Relaxed structures from a DFT study of Re on Al's site in AlN (P63mc)

They can include metastable forms and reference structures, such as a clean host or a free molecule. Learned potentials proposed many of the starting structures, and made any amorphous part.

A periodic cell (Al149N150Re, charge +2, net moment 2 μB), relaxed in r2SCAN:
300
Lattice="15.5355 0 0 -7.7677 13.4541 0 0 0 14.9367" pbc="T T T"
Al -0.001 1.799 0.002
Al 3.11 1.797 0.001
Al 6.215 1.795 0
Al 9.318 1.795 0
Al 12.422 1.797 0.001
Al -1.555 4.487 0.001
Al 1.553 4.487 0.001
Al 4.66 4.484 0
Al 7.766 4.482 0
Al 10.872 4.484 0
Al -3.107 7.174 0.001
Al -0.001 7.176 0
Al 3.104 7.174 0.001
Al 6.212 7.17 0.001
Al 9.321 7.17 0.001
Al -4.658 9.864 0.002
Al -1.553 9.866 0.001
Al 1.55 9.866 0.001
Al 4.655 9.864 0.002
Al 7.766 9.864 0.017
Al -6.213 12.559 0.017
Al -3.103 12.56 0.001
Al -0.001 12.559 0
Al 3.101 12.56 0.001
Al 6.211 12.559 0.017
N -0.001 1.798 1.904
N 3.108 1.796 1.902
N 6.214 1.795 1.9
N 9.319 1.795 1.9
N 12.425 1.796 1.902
N -1.555 4.486 1.901
N 1.553 4.486 1.901
N 4.66 4.484 1.899
N 7.766 4.484 1.9
N 10.873 4.484 1.899
N -3.108 7.175 1.901
N -0.001 7.176 1.9
N 3.105 7.175 1.901
N 6.213 7.173 1.902
N 9.32 7.173 1.902
N -4.659 9.865 1.904
N -1.554 9.866 1.901
N 1.551 9.866 1.901
N 4.656 9.865 1.904
N 7.766 9.868 1.932
N -6.217 12.556 1.932
N -3.106 12.559 1.902
N -0.001 12.558 1.899
N 3.103 12.559 1.902
N 6.215 12.556 1.932
Al 1.556 0.914 2.479
Al 4.664 0.9 2.486
Al 7.766 0.898 2.486
Al 10.869 0.9 2.485
Al 13.977 0.914 2.479
Al -0.001 3.597 2.487
Al 3.107 3.593 2.485
Al 6.214 3.588 2.486
Al 9.319 3.588 2.486
Al 12.425 3.593 2.485
Al -1.553 6.28 2.487
Al 1.551 6.28 2.487
Al 4.656 6.275 2.485
Al 7.766 6.273 2.485
Al 10.877 6.275 2.485
Al -3.101 8.965 2.487
Al -0.001 8.968 2.487
Al 3.098 8.965 2.487
Al 6.2 8.958 2.479
Al 9.333 8.958 2.479
Al -4.645 11.655 2.479
Al -1.55 11.659 2.485
Al 1.547 11.659 2.485
Al 4.643 11.655 2.479
Al 7.766 11.66 2.49
N 1.554 0.91 4.389
N 4.66 0.897 4.389
N 7.766 0.897 4.388
N 10.873 0.897 4.389
N 13.979 0.91 4.389
N -0.001 3.591 4.391
N 3.106 3.591 4.387
N 6.213 3.588 4.388
N 9.32 3.588 4.388
N 12.427 3.591 4.387
N -1.554 6.279 4.389
N 1.551 6.279 4.389
N 4.656 6.277 4.387
N 7.766 6.278 4.389
N 10.877 6.277 4.387
N -3.106 8.968 4.391
N -0.001 8.968 4.389
N 3.103 8.968 4.391
N 6.202 8.962 4.389
N 9.33 8.962 4.389
N -4.65 11.655 4.389
N -1.552 11.659 4.387
N 1.549 11.659 4.387
N 4.647 11.655 4.389
N 7.766 11.66 4.468
Al 7.766 9.819 4.894
Al -6.175 12.581 4.894
Al 6.172 12.581 4.894
Al -0.001 1.809 4.97
Al 3.119 1.807 4.97
Al 6.217 1.796 4.975
Al 9.316 1.796 4.975
Al 12.414 1.807 4.97
Al -1.556 4.49 4.975
Al 1.554 4.49 4.975
Al 4.661 4.484 4.973
Al 7.766 4.48 4.975
Al 10.872 4.484 4.973
Al -3.105 7.172 4.975
Al -0.001 7.176 4.976
Al 3.102 7.172 4.975
Al 6.208 7.158 4.97
Al 9.325 7.158 4.97
Al -4.649 9.859 4.97
Al -1.55 9.866 4.975
Al 1.547 9.866 4.975
Al 4.646 9.859 4.97
Al -3.09 12.562 4.97
Al -0.001 12.56 4.973
Al 3.088 12.562 4.97
N -0.001 1.792 6.879
N 3.116 1.801 6.874
N 6.215 1.795 6.877
N 9.318 1.795 6.877
N 12.417 1.801 6.874
N -1.557 4.484 6.878
N 1.554 4.484 6.878
N 4.663 4.483 6.875
N 7.766 4.483 6.877
N 10.87 4.483 6.875
N -3.11 7.174 6.878
N -0.001 7.176 6.877
N 3.108 7.174 6.878
N 6.212 7.164 6.874
N 9.32 7.164 6.874
N 7.766 9.804 6.862
N -4.663 9.867 6.879
N -1.555 9.869 6.878
N 1.552 9.869 6.878
N 4.661 9.867 6.879
N -6.162 12.588 6.862
N -3.098 12.563 6.874
N -0.001 12.561 6.875
N 3.095 12.563 6.874
N 6.159 12.588 6.862
Re 7.766 11.661 7.335
Al 4.672 0.904 7.472
Al 7.766 0.9 7.468
Al 10.861 0.904 7.472
Al 1.571 0.98 7.493
Al 13.962 0.98 7.493
Al -0.001 3.608 7.47
Al 3.113 3.601 7.469
Al 6.215 3.587 7.468
Al 9.318 3.587 7.468
Al 12.42 3.601 7.469
Al -1.553 6.28 7.468
Al 1.55 6.28 7.468
Al 4.651 6.266 7.469
Al 7.766 6.264 7.472
Al 10.882 6.266 7.469
Al 6.15 8.912 7.493
Al 9.383 8.912 7.493
Al -3.091 8.959 7.47
Al -0.001 8.967 7.468
Al 3.088 8.959 7.47
Al -4.58 11.635 7.493
Al 4.578 11.635 7.493
Al -1.54 11.66 7.469
Al 1.537 11.66 7.469
N 7.766 11.66 9.309
N 1.552 0.899 9.369
N 4.658 0.896 9.369
N 7.766 0.897 9.367
N 10.875 0.896 9.369
N 13.981 0.899 9.369
N -0.001 3.585 9.367
N 3.105 3.588 9.367
N 6.212 3.588 9.367
N 9.32 3.588 9.367
N 12.428 3.588 9.367
N -1.555 6.279 9.366
N 1.552 6.279 9.366
N 4.659 6.279 9.367
N 7.766 6.28 9.369
N 10.874 6.279 9.367
N -3.111 8.971 9.367
N -0.001 8.97 9.366
N 3.108 8.971 9.367
N 6.211 8.969 9.369
N 9.322 8.969 9.369
N -4.66 11.659 9.369
N -1.555 11.66 9.367
N 1.553 11.66 9.367
N 4.658 11.659 9.369
Al -0.001 1.806 9.977
Al 3.118 1.804 9.97
Al 6.217 1.796 9.961
Al 9.316 1.796 9.961
Al 12.415 1.804 9.97
Al -1.556 4.488 9.962
Al 1.553 4.488 9.962
Al 4.661 4.484 9.962
Al 7.766 4.481 9.961
Al 10.872 4.484 9.962
Al -3.106 7.173 9.962
Al -0.001 7.176 9.959
Al 3.103 7.173 9.962
Al 6.21 7.16 9.97
Al 9.323 7.16 9.97
Al 7.766 9.819 9.978
Al -4.652 9.861 9.977
Al -1.551 9.865 9.962
Al 1.549 9.865 9.962
Al 4.649 9.861 9.977
Al -6.175 12.581 9.978
Al -3.093 12.563 9.97
Al -0.001 12.559 9.962
Al 3.091 12.563 9.97
Al 6.172 12.581 9.978
N -0.001 1.792 11.866
N 3.103 1.791 11.863
N 6.212 1.794 11.858
N 9.321 1.794 11.858
N 12.43 1.791 11.863
N -1.555 4.484 11.858
N 1.552 4.484 11.858
N 4.659 4.485 11.858
N 7.766 4.486 11.858
N 10.874 4.485 11.858
N -3.109 7.176 11.858
N -0.001 7.176 11.857
N 3.106 7.176 11.858
N 6.214 7.179 11.863
N 9.319 7.179 11.863
N -4.664 9.868 11.866
N -1.556 9.867 11.858
N 1.553 9.867 11.858
N 4.661 9.868 11.866
N 7.766 9.876 11.855
N -6.224 12.553 11.855
N -3.112 12.556 11.863
N -0.001 12.557 11.858
N 3.11 12.556 11.863
N 6.221 12.553 11.855
Al 7.766 0.897 12.45
Al 6.213 3.588 12.45
Al 9.32 3.588 12.45
Al -1.554 6.279 12.449
Al 1.551 6.279 12.449
Al -0.001 8.968 12.449
Al 1.553 0.901 12.461
Al 4.662 0.899 12.454
Al 10.87 0.899 12.454
Al 13.98 0.901 12.461
Al -0.001 3.594 12.453
Al 3.106 3.591 12.452
Al 12.427 3.591 12.452
Al 4.657 6.277 12.452
Al 7.766 6.275 12.454
Al 10.876 6.277 12.452
Al -3.104 8.967 12.453
Al 3.101 8.967 12.453
Al 6.209 8.967 12.461
Al 9.323 8.967 12.461
Al -4.658 11.659 12.461
Al -1.552 11.659 12.452
Al 1.55 11.659 12.452
Al 4.656 11.659 12.461
Al 7.766 11.66 12.474
N 7.766 0.897 14.348
N -0.001 3.587 14.35
N 3.105 3.588 14.349
N 6.213 3.588 14.348
N 9.32 3.588 14.348
N 12.428 3.588 14.349
N -1.555 6.279 14.347
N 1.552 6.279 14.347
N 4.659 6.279 14.349
N 10.874 6.279 14.349
N -3.109 8.97 14.35
N -0.001 8.97 14.347
N 3.106 8.97 14.35
N -1.555 11.66 14.349
N 1.553 11.66 14.349
N 1.552 0.892 14.358
N 4.659 0.897 14.35
N 10.873 0.897 14.35
N 13.981 0.892 14.358
N 7.766 6.279 14.35
N 6.217 8.972 14.358
N 9.316 8.972 14.358
N -4.666 11.663 14.358
N 4.664 11.662 14.358
N 7.766 11.66 14.369

A periodic cell (Al149N150Re, charge +1, net moment 1 μB), relaxed in r2SCAN:
300
Lattice="15.5355 0 0 -7.7677 13.4541 0 0 0 14.9367" pbc="T T T"
Al 6.215 1.795 0.001
Al 9.318 1.795 0.001
Al -1.554 4.486 0
Al 1.553 4.486 0
Al 4.661 4.485 -0.001
Al 7.767 4.484 0.001
Al 10.873 4.485 0
Al -3.106 7.175 0.001
Al 0 7.175 0
Al 3.106 7.175 0
Al -1.553 9.865 0.001
Al 1.552 9.865 0.001
Al 7.767 9.868 0.012
Al -6.216 12.556 0.013
Al -0.001 12.558 0
Al 6.215 12.556 0.014
N 0 1.797 1.898
N 3.108 1.795 1.899
N 6.214 1.795 1.901
N 9.319 1.795 1.901
N 12.424 1.796 1.898
N -1.554 4.485 1.901
N 1.553 4.485 1.901
N 4.661 4.485 1.899
N 7.767 4.485 1.901
N 10.873 4.485 1.899
N -3.107 7.175 1.901
N 0 7.175 1.901
N 3.106 7.175 1.901
N 6.214 7.175 1.899
N 9.321 7.174 1.898
N -4.658 9.864 1.896
N -1.553 9.866 1.901
N 1.552 9.866 1.901
N 4.657 9.864 1.898
N 7.767 9.874 1.928
N -6.22 12.554 1.929
N -3.105 12.559 1.898
N -0.001 12.559 1.899
N 3.103 12.559 1.898
N 6.218 12.555 1.932
Al 1.555 0.91 2.481
Al 4.663 0.898 2.487
Al 7.766 0.898 2.488
Al 10.87 0.899 2.486
Al 13.979 0.913 2.478
Al 0 3.593 2.488
Al 3.108 3.591 2.486
Al 6.214 3.588 2.488
Al 9.32 3.589 2.488
Al 12.426 3.592 2.486
Al -1.553 6.279 2.489
Al 1.552 6.279 2.488
Al 4.659 6.277 2.486
Al 7.767 6.277 2.487
Al 10.876 6.277 2.486
Al -3.103 8.967 2.488
Al -0.001 8.968 2.489
Al 3.102 8.966 2.488
Al 6.204 8.962 2.483
Al 9.332 8.962 2.482
Al -4.647 11.654 2.48
Al -1.551 11.659 2.486
Al 1.548 11.659 2.486
Al 4.644 11.654 2.478
Al 7.768 11.66 2.512
N 1.555 0.913 4.382
N 4.66 0.896 4.389
N 7.766 0.897 4.389
N 10.872 0.898 4.389
N 13.976 0.916 4.381
N -0.001 3.589 4.391
N 3.107 3.592 4.387
N 6.214 3.588 4.389
N 9.32 3.589 4.389
N 12.426 3.593 4.386
N -1.553 6.278 4.39
N 1.553 6.278 4.389
N 4.657 6.277 4.387
N 7.768 6.28 4.389
N 10.878 6.277 4.387
N -3.104 8.967 4.39
N 0 8.968 4.39
N 3.104 8.968 4.391
N 6.201 8.962 4.383
N 9.334 8.961 4.381
N -4.644 11.653 4.379
N -1.55 11.658 4.386
N 1.548 11.658 4.386
N 4.641 11.654 4.38
N 7.766 11.663 4.505
Al 7.768 9.807 4.945
Al -6.16 12.587 4.932
Al 6.157 12.589 4.911
Al 0 1.801 4.974
Al 3.116 1.806 4.974
Al 6.216 1.796 4.978
Al 9.316 1.797 4.977
Al 12.415 1.808 4.974
Al -1.555 4.487 4.977
Al 1.555 4.487 4.976
Al 4.661 4.485 4.976
Al 7.767 4.484 4.978
Al 10.872 4.486 4.976
Al -3.105 7.173 4.977
Al 0 7.175 4.978
Al 3.105 7.173 4.977
Al 6.209 7.164 4.975
Al 9.327 7.165 4.975
Al -4.652 9.861 4.977
Al -1.55 9.865 4.977
Al 1.55 9.865 4.977
Al 4.653 9.861 4.975
Al -3.093 12.558 4.975
Al -0.002 12.558 4.976
Al 3.088 12.56 4.974
N 6.078 12.625 6.849
N 0 1.784 6.88
N 3.119 1.806 6.875
N 6.215 1.796 6.878
N 9.316 1.797 6.878
N 12.411 1.811 6.876
N -1.554 4.482 6.879
N 1.555 4.483 6.879
N 4.662 4.484 6.877
N 7.767 4.484 6.878
N 10.871 4.485 6.877
N -3.106 7.172 6.879
N 0.001 7.174 6.879
N 3.107 7.173 6.879
N 6.209 7.162 6.876
N 9.327 7.16 6.877
N 7.78 9.751 6.856
N -4.659 9.864 6.883
N -1.551 9.866 6.879
N 1.554 9.867 6.88
N 4.665 9.867 6.881
N -6.093 12.602 6.85
N -3.087 12.559 6.877
N -0.002 12.56 6.877
N 3.081 12.562 6.876
Re 7.726 11.714 7.183
Al 1.578 0.949 7.492
Al 4.669 0.9 7.471
Al 7.766 0.899 7.469
Al 10.861 0.903 7.472
Al 13.955 0.976 7.497
Al 0.001 3.597 7.47
Al 3.113 3.598 7.471
Al 6.215 3.588 7.469
Al 9.318 3.589 7.469
Al 12.419 3.603 7.472
Al -1.551 6.278 7.469
Al 1.552 6.278 7.469
Al 4.656 6.27 7.471
Al 7.768 6.272 7.471
Al 10.881 6.27 7.472
Al 6.185 8.927 7.493
Al 9.361 8.925 7.498
Al -3.096 8.961 7.471
Al 0 8.966 7.469
Al 3.098 8.961 7.471
Al -4.59 11.641 7.5
Al 4.574 11.637 7.5
Al -1.541 11.658 7.472
Al 1.535 11.659 7.472
N 7.765 11.663 9.296
N 1.555 0.903 9.371
N 4.66 0.896 9.37
N 7.767 0.897 9.369
N 10.873 0.897 9.371
N 13.976 0.905 9.373
N 0 3.585 9.368
N 3.107 3.588 9.37
N 6.213 3.588 9.369
N 9.321 3.589 9.369
N 12.427 3.589 9.371
N -1.553 6.277 9.368
N 1.553 6.278 9.368
N 4.66 6.278 9.37
N 7.768 6.28 9.37
N 10.875 6.278 9.371
N -3.106 8.969 9.37
N 0 8.968 9.368
N 3.107 8.97 9.369
N 6.208 8.965 9.373
N 9.328 8.966 9.379
N -4.654 11.657 9.38
N -1.553 11.66 9.371
N 1.551 11.66 9.371
N 4.651 11.66 9.376
Al 7.765 9.863 9.939
Al -6.214 12.562 9.943
Al 6.21 12.561 9.948
Al 0 1.798 9.97
Al 3.114 1.798 9.968
Al 6.215 1.795 9.96
Al 9.317 1.796 9.961
Al 12.418 1.8 9.971
Al -1.554 4.486 9.961
Al 1.554 4.486 9.961
Al 4.661 4.484 9.962
Al 7.767 4.484 9.96
Al 10.872 4.485 9.963
Al -3.106 7.173 9.962
Al 0 7.175 9.96
Al 3.106 7.174 9.961
Al 6.213 7.168 9.968
Al 9.322 7.168 9.969
Al -4.654 9.862 9.974
Al -1.551 9.865 9.962
Al 1.551 9.865 9.962
Al 4.655 9.862 9.972
Al -3.1 12.56 9.971
Al -0.002 12.559 9.963
Al 3.096 12.562 9.972
N 7.767 9.875 11.844
N -6.222 12.553 11.845
N 6.22 12.553 11.846
N -0.001 1.792 11.864
N 3.105 1.792 11.863
N 6.213 1.794 11.859
N 9.32 1.794 11.859
N 12.428 1.793 11.865
N -1.554 4.484 11.859
N 1.553 4.484 11.859
N 4.66 4.485 11.86
N 7.767 4.485 11.859
N 10.874 4.485 11.861
N -3.107 7.175 11.859
N 0 7.175 11.858
N 3.107 7.176 11.859
N 6.214 7.177 11.863
N 9.32 7.176 11.865
N -4.66 9.866 11.868
N -1.554 9.866 11.86
N 1.554 9.866 11.859
N 4.661 9.867 11.866
N -3.108 12.558 11.865
N -0.001 12.557 11.861
N 3.107 12.558 11.866
Al 7.767 0.898 12.45
Al 6.214 3.588 12.449
Al 9.32 3.588 12.45
Al -1.553 6.278 12.449
Al 1.553 6.279 12.449
Al 0 8.968 12.449
Al 6.217 8.972 12.45
Al 9.318 8.971 12.449
Al 1.553 0.893 12.45
Al 4.662 0.898 12.452
Al 10.871 0.899 12.453
Al 13.981 0.894 12.452
Al 0 3.59 12.451
Al 3.106 3.589 12.45
Al 12.428 3.59 12.451
Al 4.659 6.279 12.45
Al 7.767 6.277 12.452
Al 10.876 6.279 12.451
Al -3.105 8.967 12.452
Al 3.104 8.968 12.451
Al -4.663 11.661 12.45
Al -1.553 11.659 12.451
Al 1.551 11.659 12.451
Al 4.662 11.661 12.452
Al 7.768 11.66 12.456
N 4.661 0.898 14.349
N 7.767 0.897 14.348
N 10.873 0.898 14.35
N -0.001 3.588 14.348
N 3.106 3.588 14.349
N 6.214 3.588 14.348
N 9.32 3.588 14.348
N 12.428 3.588 14.349
N -1.554 6.278 14.348
N 1.553 6.278 14.348
N 4.66 6.279 14.349
N 7.767 6.278 14.349
N 10.875 6.279 14.349
N -3.107 8.969 14.349
N 0 8.969 14.348
N 3.106 8.969 14.349
N -1.554 11.659 14.349
N 1.553 11.659 14.349
N 1.553 0.892 14.353
N 13.981 0.892 14.354
N 6.218 8.973 14.353
N 9.316 8.972 14.352
N -4.666 11.663 14.353
N 4.665 11.663 14.354
N 7.767 11.661 14.358
Al 0 1.796 14.934
Al 3.109 1.795 14.935
Al 12.425 1.796 14.935
Al 6.214 7.174 14.935
Al 9.32 7.174 14.935
Al -4.659 9.865 14.933
Al 4.658 9.865 14.934
Al -3.105 12.559 14.934
Al 3.103 12.559 14.935

A periodic cell (Al149N150Re), relaxed in r2SCAN:
300
Lattice="15.5355 0 0 -7.7677 13.4541 0 0 0 14.9367" pbc="T T T"
Al 0.003 1.797 0.002
Al 3.106 1.796 0.002
Al 6.208 1.797 0.002
Al 9.289 1.841 0.03
Al 12.458 1.841 0.03
Al -1.548 4.495 0.005
Al 1.554 4.484 0.002
Al 4.658 4.484 0.002
Al 7.759 4.495 0.005
Al 10.873 4.49 0.001
Al -3.109 7.176 0.001
Al -0.007 7.164 0.005
Al 3.106 7.17 0.002
Al 6.218 7.165 0.005
Al 9.321 7.176 0.001
Al 1.527 9.816 0.03
Al 4.684 9.816 0.03
Al -4.662 9.866 0.001
Al -1.56 9.864 0.001
Al 7.771 9.864 0.001
Al -6.203 12.558 0.005
Al -3.121 12.558 0.005
Al -0.057 12.561 0.03
Al 6.269 12.561 0.03
N 3.106 12.557 1.822
N 0.001 1.795 1.902
N 3.106 1.795 1.901
N 6.211 1.795 1.902
N 9.31 1.804 1.912
N 12.437 1.804 1.912
N -1.553 4.487 1.905
N 1.553 4.485 1.902
N 4.659 4.485 1.902
N 7.765 4.487 1.905
N 10.873 4.486 1.903
N -3.108 7.176 1.902
N -0.002 7.173 1.905
N 3.106 7.173 1.902
N 6.214 7.173 1.905
N 9.32 7.176 1.902
N -4.662 9.867 1.902
N -1.556 9.866 1.903
N 1.549 9.853 1.912
N 4.662 9.853 1.912
N 7.767 9.866 1.903
N -6.213 12.558 1.905
N -3.111 12.558 1.905
N -0.015 12.561 1.912
N 6.226 12.561 1.912
Al 10.873 0.879 2.448
Al 1.568 11.669 2.448
Al 4.644 11.669 2.448
Al 1.553 0.898 2.493
Al 4.658 0.898 2.493
Al 7.763 0.899 2.5
Al 13.984 0.899 2.5
Al 0 3.589 2.493
Al 3.106 3.588 2.492
Al 6.212 3.589 2.493
Al 9.32 3.594 2.499
Al 12.427 3.594 2.499
Al -1.556 6.279 2.495
Al 1.552 6.278 2.493
Al 4.66 6.278 2.493
Al 7.767 6.279 2.495
Al 10.873 6.28 2.491
Al -3.11 8.969 2.491
Al -0.006 8.967 2.499
Al 3.106 8.966 2.5
Al 6.218 8.967 2.499
Al 9.321 8.969 2.491
Al -4.662 11.659 2.495
Al -1.56 11.658 2.499
Al 7.771 11.658 2.499
N 1.553 0.897 4.392
N 4.659 0.897 4.392
N 7.765 0.898 4.397
N 10.873 0.892 4.368
N 13.982 0.898 4.397
N -0.001 3.588 4.392
N 3.106 3.588 4.391
N 6.212 3.588 4.392
N 9.32 3.59 4.396
N 12.427 3.59 4.396
N -1.555 6.279 4.394
N 1.552 6.278 4.392
N 4.659 6.278 4.392
N 7.767 6.279 4.394
N 10.873 6.28 4.391
N -3.109 8.969 4.391
N -0.003 8.969 4.396
N 3.106 8.968 4.397
N 6.215 8.969 4.396
N 9.321 8.969 4.391
N -4.662 11.66 4.394
N -1.556 11.659 4.396
N 1.557 11.663 4.368
N 4.655 11.663 4.368
N 7.768 11.659 4.396
Al 0 1.795 4.981
Al 3.106 1.794 4.981
Al 6.212 1.795 4.981
Al 9.326 1.79 4.973
Al 12.421 1.79 4.973
Al -1.554 4.485 4.982
Al 1.552 4.485 4.981
Al 4.659 4.485 4.981
Al 7.766 4.485 4.982
Al 10.873 4.487 4.982
Al -3.109 7.176 4.981
Al -0.001 7.175 4.982
Al 3.106 7.175 4.981
Al 6.212 7.175 4.982
Al 9.32 7.176 4.981
Al -4.662 9.866 4.981
Al -1.557 9.865 4.982
Al 1.552 9.873 4.973
Al 4.659 9.873 4.973
Al 7.768 9.865 4.982
Al -6.215 12.558 4.982
Al -3.109 12.558 4.982
Al 0.005 12.554 4.973
Al 3.106 12.557 4.968
Al 6.207 12.554 4.973
N 0 1.795 6.879
N 3.106 1.794 6.881
N 6.212 1.795 6.879
N 9.324 1.792 6.878
N 12.423 1.792 6.878
N -1.554 4.485 6.881
N 1.553 4.485 6.881
N 4.659 4.485 6.881
N 7.765 4.485 6.881
N 10.873 4.487 6.88
N -3.109 7.176 6.881
N -0.001 7.175 6.881
N 3.106 7.174 6.879
N 6.212 7.175 6.881
N 9.32 7.176 6.881
N -4.662 9.866 6.881
N -1.557 9.866 6.88
N 1.552 9.871 6.878
N 4.66 9.871 6.878
N 7.768 9.866 6.88
N -6.215 12.558 6.881
N -3.109 12.558 6.881
N 0.002 12.555 6.878
N 3.106 12.557 6.875
N 6.209 12.555 6.878
Al 1.552 0.898 7.47
Al 4.659 0.898 7.47
Al 7.766 0.897 7.461
Al 10.873 0.893 7.473
Al 13.98 0.897 7.461
Al -0.001 3.588 7.47
Al 3.106 3.588 7.47
Al 6.212 3.588 7.47
Al 9.32 3.588 7.465
Al 12.426 3.588 7.465
Al -1.555 6.279 7.469
Al 1.553 6.278 7.47
Al 4.659 6.278 7.47
Al 7.767 6.279 7.469
Al 10.873 6.279 7.471
Al -3.109 8.969 7.471
Al -0.002 8.97 7.465
Al 3.106 8.97 7.461
Al 6.213 8.97 7.465
Al 9.32 8.969 7.471
Al -4.662 11.66 7.469
Al -1.555 11.66 7.465
Al 1.556 11.663 7.473
Al 4.655 11.663 7.473
Al 7.766 11.66 7.465
N 1.553 0.898 9.369
N 4.659 0.898 9.369
N 7.763 0.899 9.359
N 10.873 0.89 9.383
N 13.983 0.899 9.359
N -0.001 3.588 9.369
N 3.106 3.588 9.37
N 6.212 3.588 9.369
N 9.32 3.59 9.364
N 12.427 3.59 9.364
N -1.556 6.279 9.368
N 1.552 6.278 9.369
N 4.659 6.278 9.369
N 7.767 6.279 9.368
N 10.873 6.279 9.37
N -3.109 8.969 9.37
N -0.003 8.969 9.364
N 3.106 8.966 9.359
N 6.215 8.969 9.364
N 9.32 8.969 9.37
N -4.662 11.66 9.368
N -1.556 11.659 9.364
N 1.558 11.664 9.383
N 4.653 11.664 9.383
N 7.768 11.659 9.364
Al 9.313 1.798 9.95
Al 12.434 1.798 9.95
Al 1.553 9.858 9.95
Al 4.659 9.858 9.95
Al -0.008 12.562 9.95
Al 6.219 12.562 9.95
Al -0.001 1.794 9.958
Al 3.106 1.794 9.959
Al 6.212 1.794 9.958
Al -1.555 4.486 9.956
Al 1.552 4.485 9.959
Al 4.659 4.485 9.959
Al 7.766 4.486 9.956
Al 10.873 4.485 9.957
Al -3.108 7.176 9.959
Al -0.002 7.175 9.956
Al 3.106 7.175 9.958
Al 6.213 7.175 9.956
Al 9.32 7.176 9.959
Al -4.662 9.867 9.959
Al -1.555 9.867 9.957
Al 7.766 9.867 9.957
Al -6.215 12.557 9.956
Al -3.109 12.557 9.956
Al 3.106 12.557 9.988
N 9.306 1.803 11.843
N 12.441 1.803 11.843
N 1.551 9.85 11.843
N 4.66 9.85 11.843
N -0.016 12.565 11.843
N 6.228 12.565 11.843
N -0.001 1.794 11.86
N 3.106 1.795 11.859
N 6.212 1.794 11.86
N -1.552 4.487 11.855
N 1.553 4.485 11.859
N 4.659 4.485 11.859
N 7.764 4.487 11.855
N 10.873 4.484 11.858
N -3.108 7.176 11.859
N -0.002 7.172 11.855
N 3.106 7.175 11.86
N 6.213 7.172 11.855
N 9.32 7.176 11.859
N -4.662 9.867 11.859
N -1.554 9.867 11.858
N 7.766 9.867 11.858
N -6.212 12.559 11.855
N -3.112 12.559 11.855
N 3.106 12.557 11.942
Al 1.553 0.897 12.447
Al 4.659 0.897 12.447
Al 7.768 0.896 12.447
Al 10.873 0.949 12.433
Al 13.979 0.896 12.447
Al -0.001 3.589 12.447
Al 3.106 3.588 12.447
Al 6.213 3.589 12.447
Al 9.315 3.593 12.447
Al 12.432 3.593 12.447
Al -1.555 6.279 12.446
Al 1.552 6.278 12.447
Al 4.66 6.278 12.447
Al 7.766 6.279 12.446
Al 10.873 6.279 12.448
Al -3.109 8.969 12.448
Al -0.004 8.963 12.447
Al 3.106 8.971 12.447
Al 6.215 8.963 12.447
Al 9.32 8.969 12.448
Al 1.507 11.634 12.433
Al 4.705 11.634 12.433
Al -4.662 11.661 12.446
Al -1.562 11.662 12.447
Al 7.773 11.662 12.447
N 1.554 0.897 14.349
N 4.658 0.897 14.349
N 10.874 1.09 14.313
N 0 3.589 14.349
N 3.106 3.588 14.348
N 6.212 3.589 14.349
N 9.308 3.614 14.347
N 12.439 3.614 14.347
N -1.556 6.28 14.347
N 1.552 6.277 14.349
N 4.66 6.277 14.349
N 7.768 6.28 14.347
N 10.873 6.282 14.348
N -0.017 8.946 14.347
N 6.229 8.946 14.347
N -3.111 8.968 14.348
N 9.323 8.968 14.348
N 1.385 11.564 14.313
N 4.826 11.564 14.313
N -4.662 11.659 14.347
N -1.583 11.658 14.347
N 7.795 11.658 14.347
N 7.769 0.896 14.352
N 13.978 0.896 14.352
N 3.106 8.973 14.352
Re 3.106 12.557 14.524
